Relaxed structures from a DFT study of Al substituting for W at the (112)[1-10] symmetric tilt grain boundary in C11b WSi2

They can include metastable forms and reference structures, such as a clean host or a free molecule. Learned potentials proposed many of the starting structures, and made any amorphous part.

A periodic cell (AlSi112W55), relaxed in r2SCAN with the first 20 atoms held:
168
Lattice="9.0838 0 0 4.5419 9.0292 0 0 0 28.2656" pbc="T T T"
W 1.135 0.499 0
W 5.677 0.499 0
W 5.677 5.014 0
W 10.219 5.014 0
Si 3.406 3.992 1.119
Si 7.948 3.992 1.119
Si 7.948 8.506 1.119
Si 12.49 8.506 1.119
Si 5.677 2.716 1.341
Si 10.219 2.716 1.341
Si 5.677 7.231 1.341
Si 10.219 7.231 1.341
Si 5.677 2.716 26.925
Si 10.219 2.716 26.925
Si 5.677 7.231 26.925
Si 10.219 7.231 26.925
Si 3.406 3.992 27.147
Si 7.948 3.992 27.147
Si 7.948 8.506 27.147
Si 12.49 8.506 27.147
W 3.406 1.678 2.206
W 7.948 1.678 2.206
W 3.406 6.193 2.206
W 7.948 6.193 2.206
Si 1.135 0.539 2.758
Si 5.677 0.539 2.758
Si 5.677 5.054 2.758
Si 10.219 5.054 2.758
Si 3.406 3.943 3.551
Si 7.947 3.943 3.551
Si 7.947 8.457 3.551
Si 12.489 8.458 3.551
W 5.676 2.805 4.089
W 10.219 2.805 4.089
W 5.677 7.321 4.089
W 10.219 7.321 4.089
Si 3.406 1.684 4.75
Si 7.948 1.685 4.751
Si 3.406 6.2 4.75
Si 7.948 6.199 4.752
Si 1.135 0.545 5.414
Si 5.677 0.545 5.414
Si 5.677 5.06 5.412
Si 10.218 5.06 5.412
W 3.406 3.945 6.092
W 7.948 3.945 6.093
W 7.948 8.46 6.093
W 12.489 8.46 6.093
Si 5.677 2.822 6.706
Si 10.218 2.822 6.706
Si 5.677 7.339 6.708
Si 10.218 7.339 6.708
Si 3.406 1.683 7.4
Si 7.947 1.687 7.405
Si 3.406 6.202 7.394
Si 7.948 6.2 7.401
W 1.135 0.563 8.011
W 5.677 0.563 8.012
W 5.677 5.079 8.007
W 10.219 5.079 8.007
Si 3.406 3.964 8.695
Si 7.947 3.967 8.701
Si 7.947 8.478 8.7
Si 12.489 8.479 8.701
Si 5.676 2.822 9.35
Si 10.219 2.822 9.35
Si 5.678 7.338 9.358
Si 10.217 7.338 9.359
W 3.406 1.693 10.012
W 7.947 1.698 10.012
W 3.405 6.211 9.998
W 7.948 6.223 10.012
Si 1.135 0.559 10.573
Si 5.677 0.559 10.573
Si 5.685 5.079 10.567
Si 10.21 5.079 10.567
Si 3.405 3.962 11.31
Si 7.947 3.979 11.364
Si 7.947 8.479 11.37
Si 12.489 8.478 11.369
W 5.696 2.818 11.87
W 10.199 2.818 11.87
W 5.677 7.335 11.902
W 10.218 7.335 11.902
Si 3.405 6.308 12.73
Si 3.405 1.816 12.772
Si 7.948 1.777 12.787
Si 7.948 6.287 12.796
Si 1.137 0.523 13.012
Si 5.673 0.523 13.012
Si 5.707 5.018 13.027
Si 10.189 5.017 13.027
Al 3.406 4.016 14.133
W 7.948 3.975 14.133
W 7.947 8.516 14.133
W 12.489 8.509 14.133
Si 5.707 5.017 15.239
Si 10.189 5.017 15.239
Si 1.137 0.523 15.255
Si 5.673 0.524 15.254
Si 3.405 1.816 15.494
Si 7.948 1.777 15.479
Si 3.406 6.307 15.536
Si 7.948 6.287 15.47
W 5.696 2.818 16.396
W 10.199 2.818 16.397
W 5.677 7.335 16.364
W 10.218 7.335 16.364
Si 7.948 3.979 16.902
Si 7.947 8.479 16.897
Si 12.489 8.478 16.897
Si 3.406 3.963 16.956
Si 1.135 0.558 17.693
Si 5.677 0.559 17.693
Si 5.686 5.079 17.699
Si 10.21 5.079 17.699
W 3.406 1.693 18.254
W 7.948 1.698 18.255
W 3.406 6.212 18.269
W 7.948 6.223 18.254
Si 5.676 2.822 18.916
Si 10.219 2.822 18.916
Si 5.678 7.338 18.908
Si 10.217 7.338 18.908
Si 3.406 3.964 19.571
Si 7.948 3.967 19.565
Si 7.948 8.478 19.566
Si 12.49 8.479 19.565
W 1.135 0.563 20.255
W 5.677 0.563 20.255
W 5.677 5.079 20.26
W 10.219 5.079 20.26
Si 3.406 1.683 20.866
Si 7.948 1.687 20.861
Si 3.406 6.202 20.872
Si 7.948 6.2 20.865
Si 5.677 2.822 21.56
Si 10.219 2.822 21.56
Si 5.677 7.338 21.558
Si 10.218 7.338 21.558
W 3.406 3.945 22.174
W 7.948 3.945 22.173
W 7.948 8.46 22.173
W 12.49 8.461 22.173
Si 1.135 0.545 22.852
Si 5.677 0.545 22.852
Si 5.678 5.06 22.854
Si 10.218 5.06 22.854
Si 3.406 1.684 23.516
Si 7.948 1.685 23.515
Si 3.406 6.199 23.516
Si 7.948 6.199 23.514
W 5.677 2.806 24.177
W 10.219 2.805 24.178
W 5.677 7.321 24.177
W 10.219 7.321 24.177
Si 3.406 3.943 24.715
Si 7.948 3.943 24.715
Si 7.948 8.457 24.715
Si 12.49 8.457 24.715
Si 1.135 0.539 25.508
Si 5.677 0.539 25.507
Si 5.677 5.054 25.508
Si 10.219 5.054 25.508
W 3.406 1.678 26.06
W 7.948 1.678 26.06
W 3.406 6.193 26.06
W 7.948 6.192 26.06

A periodic cell (AlSi112W55), relaxed in r2SCAN with the first 20 atoms held:
168
Lattice="9.0838 0 0 4.5419 9.0292 0 0 0 28.2656" pbc="T T T"
W 1.135 0.499 0
W 5.677 0.499 0
W 5.677 5.014 0
W 10.219 5.014 0
Si 3.406 3.992 1.119
Si 7.948 3.992 1.119
Si 7.948 8.506 1.119
Si 12.49 8.506 1.119
Si 5.677 2.716 1.341
Si 10.219 2.716 1.341
Si 5.677 7.231 1.341
Si 10.219 7.231 1.341
Si 5.677 2.716 26.925
Si 10.219 2.716 26.925
Si 5.677 7.231 26.925
Si 10.219 7.231 26.925
Si 3.406 3.992 27.147
Si 7.948 3.992 27.147
Si 7.948 8.506 27.147
Si 12.49 8.506 27.147
W 3.406 1.678 2.214
W 7.948 1.678 2.214
W 3.407 6.191 2.213
W 7.948 6.191 2.213
Si 1.135 0.541 2.761
Si 5.677 0.541 2.763
Si 5.677 5.057 2.761
Si 10.219 5.057 2.763
Si 3.406 3.945 3.556
Si 7.948 3.944 3.556
Si 7.948 8.458 3.557
Si 12.49 8.458 3.557
W 5.677 2.809 4.103
W 10.219 2.809 4.104
W 5.677 7.325 4.1
W 10.219 7.323 4.101
Si 3.405 1.688 4.757
Si 7.949 1.688 4.757
Si 3.405 6.205 4.757
Si 7.95 6.205 4.757
Si 1.135 0.549 5.423
Si 5.677 0.549 5.424
Si 5.677 5.064 5.419
Si 10.219 5.061 5.424
W 3.405 3.952 6.106
W 7.949 3.952 6.106
W 7.957 8.465 6.11
W 12.481 8.465 6.11
Si 5.677 2.833 6.716
Si 10.219 2.832 6.737
Si 5.677 7.348 6.714
Si 10.219 7.343 6.72
Si 3.399 1.692 7.405
Si 7.955 1.692 7.405
Si 3.41 6.206 7.408
Si 7.944 6.206 7.408
W 1.135 0.566 8.018
W 5.677 5.092 8.023
W 5.677 0.582 8.054
W 10.219 5.078 8.054
Si 3.409 3.97 8.702
Si 7.945 3.97 8.702
Si 7.94 8.483 8.707
Si 12.497 8.483 8.707
Si 5.677 2.845 9.373
Si 10.219 2.81 9.421
Si 10.219 7.343 9.381
Si 5.677 7.363 9.37
W 3.391 1.718 10.045
W 7.963 1.719 10.045
W 3.398 6.215 10.033
W 7.956 6.215 10.033
Si 1.135 0.632 10.591
Si 5.677 0.579 10.59
Si 5.677 5.075 10.573
Si 10.218 5.087 10.586
Si 3.379 3.952 11.369
Si 7.975 3.952 11.369
Si 7.942 8.488 11.363
Si 12.495 8.488 11.364
W 5.677 2.845 11.908
W 5.677 7.334 11.883
W 10.218 7.37 11.92
Si 3.466 1.779 12.737
Si 7.886 1.779 12.738
Si 3.411 6.319 12.788
Si 7.942 6.319 12.788
Si 10.219 5.086 12.948
Si 1.136 0.423 13.007
Si 5.675 0.529 13.023
Si 5.676 5.057 13.001
Al 10.218 2.735 13.623
W 3.424 4.011 14.112
W 7.928 4.012 14.113
W 7.964 8.539 14.13
W 12.472 8.539 14.131
Si 1.133 0.513 15.242
Si 5.676 5.043 15.247
Si 10.218 5.088 15.206
Si 5.676 0.512 15.263
Si 3.45 1.777 15.502
Si 7.902 1.777 15.502
Si 3.409 6.321 15.466
Si 7.943 6.321 15.466
W 10.218 2.842 16.288
W 5.676 2.833 16.354
W 5.676 7.348 16.354
W 10.217 7.35 16.353
Si 3.41 3.975 16.9
Si 7.941 3.975 16.9
Si 7.946 8.482 16.9
Si 12.49 8.482 16.9
Si 1.134 0.573 17.685
Si 5.676 0.566 17.696
Si 5.676 5.09 17.689
Si 10.218 5.089 17.673
W 3.397 1.711 18.225
W 7.954 1.711 18.225
W 3.401 6.219 18.227
W 7.951 6.219 18.227
Si 5.676 2.828 18.899
Si 10.218 2.821 18.907
Si 5.676 7.342 18.895
Si 10.218 7.34 18.897
Si 3.407 3.969 19.557
Si 7.946 3.969 19.557
Si 7.946 8.482 19.559
Si 12.49 8.482 19.559
W 1.134 0.568 20.235
W 5.676 0.569 20.234
W 5.676 5.082 20.237
W 10.218 5.08 20.227
Si 3.406 1.686 20.855
Si 7.946 1.686 20.855
Si 3.405 6.201 20.853
Si 7.947 6.201 20.853
Si 10.218 2.827 21.55
Si 5.676 7.34 21.55
Si 10.218 7.339 21.549
Si 5.676 2.826 21.55
W 3.405 3.947 22.157
W 7.948 3.947 22.157
W 7.948 8.461 22.158
W 12.488 8.461 22.158
Si 1.135 0.544 22.843
Si 5.677 0.544 22.844
Si 5.677 5.06 22.844
Si 10.219 5.059 22.842
Si 3.406 1.685 23.507
Si 7.948 1.685 23.507
Si 3.406 6.2 23.507
Si 7.948 6.2 23.507
W 5.677 2.806 24.164
W 10.219 2.806 24.164
W 5.677 7.321 24.165
W 10.219 7.32 24.165
Si 3.406 3.942 24.709
Si 7.948 3.942 24.709
Si 7.948 8.456 24.709
Si 12.49 8.456 24.709
Si 1.135 0.54 25.503
Si 5.677 0.54 25.503
Si 5.677 5.055 25.503
Si 10.219 5.054 25.503
W 3.406 1.677 26.052
W 7.948 1.677 26.052
W 3.406 6.191 26.052
W 7.948 6.191 26.052

A periodic cell (AlSi112W55), relaxed in r2SCAN with the first 20 atoms held:
168
Lattice="9.0838 0 0 4.5419 9.0292 0 0 0 28.2656" pbc="T T T"
W 1.135 0.499 0
W 5.677 0.499 0
W 5.677 5.014 0
W 10.219 5.014 0
Si 3.406 3.992 1.119
Si 7.948 3.992 1.119
Si 7.948 8.506 1.119
Si 12.49 8.506 1.119
Si 5.677 2.716 1.341
Si 10.219 2.716 1.341
Si 5.677 7.231 1.341
Si 10.219 7.231 1.341
Si 5.677 2.716 26.925
Si 10.219 2.716 26.925
Si 5.677 7.231 26.925
Si 10.219 7.231 26.925
Si 3.406 3.992 27.147
Si 7.948 3.992 27.147
Si 7.948 8.506 27.147
Si 12.49 8.506 27.147
W 3.407 1.677 2.217
W 7.948 1.677 2.217
W 3.407 6.191 2.215
W 7.948 6.191 2.215
Si 1.136 0.539 2.756
Si 5.678 0.539 2.76
Si 5.677 5.054 2.758
Si 10.219 5.056 2.759
Si 3.407 3.943 3.556
Si 7.948 3.943 3.556
Si 7.949 8.456 3.557
Si 12.49 8.456 3.557
W 5.678 2.807 4.106
W 10.219 2.808 4.103
W 5.678 7.323 4.104
W 10.219 7.322 4.104
Si 3.407 1.686 4.756
Si 7.948 1.686 4.756
Si 3.405 6.202 4.756
Si 7.95 6.202 4.756
Si 1.135 0.543 5.414
Si 5.677 0.546 5.423
Si 5.677 5.06 5.417
Si 10.219 5.063 5.422
W 3.407 3.95 6.11
W 7.948 3.95 6.11
W 7.955 8.464 6.115
W 12.483 8.464 6.115
Si 5.677 2.83 6.715
Si 10.219 2.827 6.703
Si 5.677 7.338 6.707
Si 10.219 7.342 6.719
Si 3.405 1.689 7.405
Si 7.949 1.689 7.405
Si 3.408 6.204 7.41
Si 7.947 6.204 7.41
W 1.135 0.562 8.017
W 5.678 5.087 8.027
W 10.219 5.077 8.049
W 5.677 0.583 8.061
Si 3.413 3.971 8.708
Si 7.941 3.971 8.707
Si 7.944 8.48 8.711
Si 12.495 8.48 8.711
Si 10.219 2.795 9.288
Si 5.678 2.838 9.373
Si 5.677 7.337 9.362
Si 10.219 7.347 9.385
W 3.399 6.214 10.041
W 7.956 6.214 10.04
W 3.373 1.728 10.054
W 7.982 1.728 10.055
Si 1.135 0.535 10.547
Si 5.677 0.577 10.6
Si 5.677 5.087 10.577
Si 10.219 5.101 10.591
Si 3.454 3.987 11.393
Si 7.9 3.988 11.393
Si 7.95 8.492 11.383
Si 12.488 8.492 11.384
Al 10.219 2.736 11.921
W 5.677 2.837 11.905
W 5.678 7.353 11.901
W 10.219 7.352 11.925
Si 3.466 1.795 12.818
Si 7.888 1.796 12.818
Si 3.409 6.322 12.814
Si 7.945 6.323 12.814
Si 1.136 0.493 13.025
Si 5.677 0.519 13.032
Si 10.218 5.031 13.015
Si 5.677 5.053 13.01
W 3.446 4.033 14.106
W 7.908 4.033 14.107
W 7.942 8.551 14.129
W 12.495 8.551 14.129
Si 10.22 5.045 15.242
Si 1.135 0.543 15.264
Si 5.678 0.531 15.272
Si 5.678 5.035 15.254
Si 3.409 1.81 15.487
Si 7.946 1.81 15.488
Si 3.408 6.326 15.481
Si 7.948 6.326 15.481
W 10.219 2.845 16.345
W 5.677 7.359 16.349
W 10.219 7.354 16.35
W 5.677 2.837 16.358
Si 3.408 3.98 16.902
Si 7.947 3.98 16.902
Si 7.947 8.492 16.902
Si 12.491 8.492 16.902
Si 1.136 0.575 17.696
Si 5.678 0.573 17.698
Si 5.678 5.093 17.693
Si 10.219 5.09 17.689
W 3.406 1.712 18.234
W 7.949 1.712 18.234
W 3.406 6.226 18.233
W 7.949 6.226 18.233
Si 5.677 2.833 18.901
Si 10.219 2.832 18.896
Si 5.677 7.347 18.896
Si 10.22 7.346 18.897
Si 3.407 3.973 19.56
Si 7.948 3.972 19.56
Si 7.948 8.487 19.56
Si 12.491 8.487 19.56
W 1.136 0.571 20.241
W 5.678 0.571 20.241
W 5.678 5.086 20.242
W 10.219 5.085 20.239
Si 3.406 1.69 20.856
Si 7.949 1.69 20.856
Si 3.407 6.205 20.855
Si 7.949 6.205 20.855
Si 5.678 2.83 21.551
Si 10.219 2.83 21.55
Si 5.678 7.344 21.55
Si 10.219 7.343 21.55
W 3.406 3.95 22.162
W 7.949 3.949 22.162
W 7.949 8.464 22.162
W 12.49 8.464 22.162
Si 1.136 0.548 22.845
Si 5.678 0.548 22.845
Si 5.678 5.063 22.845
Si 10.22 5.062 22.844
Si 3.407 1.688 23.508
Si 7.949 1.688 23.508
Si 3.407 6.203 23.508
Si 7.949 6.203 23.508
W 5.678 2.808 24.169
W 10.22 2.808 24.169
W 5.678 7.323 24.169
W 10.22 7.322 24.169
Si 3.407 3.944 24.71
Si 7.948 3.944 24.71
Si 7.949 8.459 24.71
Si 12.49 8.459 24.71
Si 1.136 0.542 25.502
Si 5.677 0.541 25.503
Si 5.678 5.056 25.503
Si 10.219 5.056 25.503
W 3.406 1.678 26.055
W 7.948 1.678 26.055
W 3.407 6.192 26.055
W 7.948 6.193 26.055

A slab (AlSi112W55), relaxed in r2SCAN with the first 20 atoms held:
168
Lattice="9.0838 0 0 4.5419 9.0292 0 0 0 40.47" pbc="T T F"
Si 5.676 2.762 17.906
Si 10.218 2.762 17.906
Si 5.676 7.276 17.906
Si 10.218 7.276 17.906
Si 3.405 4.038 18.129
Si 7.947 4.038 18.129
Si 7.947 8.552 18.129
Si 12.489 8.552 18.129
W 1.134 0.542 19.252
W 5.676 0.542 19.252
W 5.676 5.057 19.252
W 10.218 5.057 19.252
Si 3.405 4.036 20.371
Si 7.947 4.036 20.371
Si 7.947 8.551 20.371
Si 12.489 8.551 20.371
Si 5.676 2.761 20.596
Si 10.218 2.761 20.596
Si 5.676 7.275 20.596
Si 10.218 7.275 20.596
Si 3.406 2.212 6.502
Si 7.948 2.212 6.502
Si 3.406 6.726 6.502
Si 7.948 6.726 6.502
W 5.677 2.812 7.375
W 10.219 2.812 7.375
W 5.677 7.326 7.375
W 10.219 7.326 7.375
Si 3.406 4.009 7.986
Si 7.948 4.009 7.986
Si 7.948 8.524 7.986
Si 12.49 8.524 7.986
Si 1.135 0.6 8.485
Si 5.677 0.6 8.485
Si 5.677 5.114 8.485
Si 10.219 5.114 8.485
W 3.406 1.739 9.262
W 7.948 1.739 9.262
W 3.406 6.253 9.262
W 7.948 6.253 9.262
Si 5.677 2.852 9.885
Si 10.219 2.852 9.885
Si 5.677 7.366 9.885
Si 10.219 7.366 9.885
Si 3.406 3.995 10.537
Si 7.948 3.995 10.537
Si 7.948 8.51 10.537
Si 12.49 8.51 10.537
W 1.135 0.604 11.21
W 5.677 0.604 11.21
W 5.677 5.118 11.21
W 10.219 5.118 11.21
Si 3.406 1.728 11.841
Si 7.948 1.728 11.841
Si 3.406 6.242 11.841
Si 7.948 6.242 11.841
Si 5.677 2.861 12.528
Si 10.219 2.861 12.528
Si 5.677 7.375 12.528
Si 10.219 7.375 12.528
W 3.406 3.991 13.151
W 7.948 3.991 13.151
W 7.948 8.506 13.151
W 12.49 8.506 13.151
Si 1.135 0.592 13.814
Si 5.676 0.592 13.814
Si 5.676 5.107 13.814
Si 10.218 5.107 13.814
Si 3.406 1.728 14.492
Si 7.947 1.728 14.492
Si 3.406 6.242 14.492
Si 7.947 6.242 14.492
W 5.676 2.853 15.151
W 10.218 2.853 15.151
W 5.676 7.367 15.151
W 10.218 7.367 15.151
Si 3.405 3.988 15.692
Si 7.947 3.988 15.692
Si 7.947 8.503 15.692
Si 12.489 8.503 15.692
Si 1.135 0.586 16.48
Si 5.676 0.586 16.48
Si 5.676 5.101 16.48
Si 10.218 5.101 16.48
W 3.405 1.722 17.04
W 7.947 1.722 17.04
W 3.405 6.236 17.04
W 7.947 6.236 17.04
W 3.405 1.722 21.464
W 7.947 1.721 21.465
W 3.405 6.236 21.465
W 7.947 6.236 21.465
Si 1.134 0.585 22.018
Si 5.676 0.585 22.017
Si 5.676 5.1 22.018
Si 10.217 5.1 22.018
Si 3.405 3.989 22.808
Si 7.947 3.987 22.808
Si 7.946 8.502 22.808
Si 12.488 8.502 22.809
W 5.676 2.852 23.353
W 10.217 2.852 23.353
W 5.676 7.367 23.353
W 10.217 7.367 23.353
Si 3.404 1.731 24.007
Si 7.946 1.731 24.011
Si 3.404 6.247 24.011
Si 7.946 6.245 24.009
Si 1.132 0.593 24.684
Si 5.676 0.593 24.684
Si 5.675 5.108 24.683
Si 10.217 5.108 24.683
W 3.404 3.995 25.353
W 7.946 3.993 25.358
W 7.946 8.508 25.355
W 12.488 8.508 25.356
Si 5.675 2.871 25.974
Si 10.216 2.871 25.974
Si 5.673 7.389 25.976
Si 10.218 7.388 25.976
Si 3.404 1.73 26.645
Si 7.945 1.733 26.665
Si 3.404 6.25 26.659
Si 7.946 6.247 26.654
W 1.127 0.615 27.296
W 5.681 0.615 27.296
W 5.674 5.13 27.294
W 10.217 5.13 27.294
Si 3.404 4.01 27.948
Si 7.946 4.006 27.953
Si 7.946 8.517 27.951
Si 12.488 8.525 27.961
Si 5.67 2.868 28.62
Si 10.221 2.868 28.621
Si 5.675 7.382 28.62
Si 10.216 7.382 28.62
W 3.404 1.736 29.236
W 7.946 1.761 29.291
W 3.404 6.262 29.277
W 7.945 6.255 29.253
Si 1.131 0.622 29.936
Si 5.676 0.622 29.935
Si 5.676 5.141 29.93
Si 10.215 5.142 29.93
Si 3.404 3.988 30.525
Si 7.946 4 30.591
Si 7.946 8.488 30.574
Si 12.487 8.53 30.597
W 5.619 2.884 31.215
W 10.273 2.885 31.216
W 5.66 7.388 31.204
W 10.231 7.388 31.204
Si 3.405 1.668 31.804
Si 7.945 1.76 31.995
Si 3.403 6.322 31.974
Si 7.945 6.281 31.959
Si 5.768 5.18 32.512
Si 10.121 5.182 32.514
Si 1.15 0.675 32.559
Si 5.658 0.675 32.559
W 7.945 3.974 33.07
W 7.945 8.473 33.085
W 12.487 8.515 33.097
Al 3.402 4.016 33.162
Si 5.667 7.816 33.94
Si 10.223 7.814 33.938
Si 5.68 3.293 33.967
Si 10.209 3.295 33.969
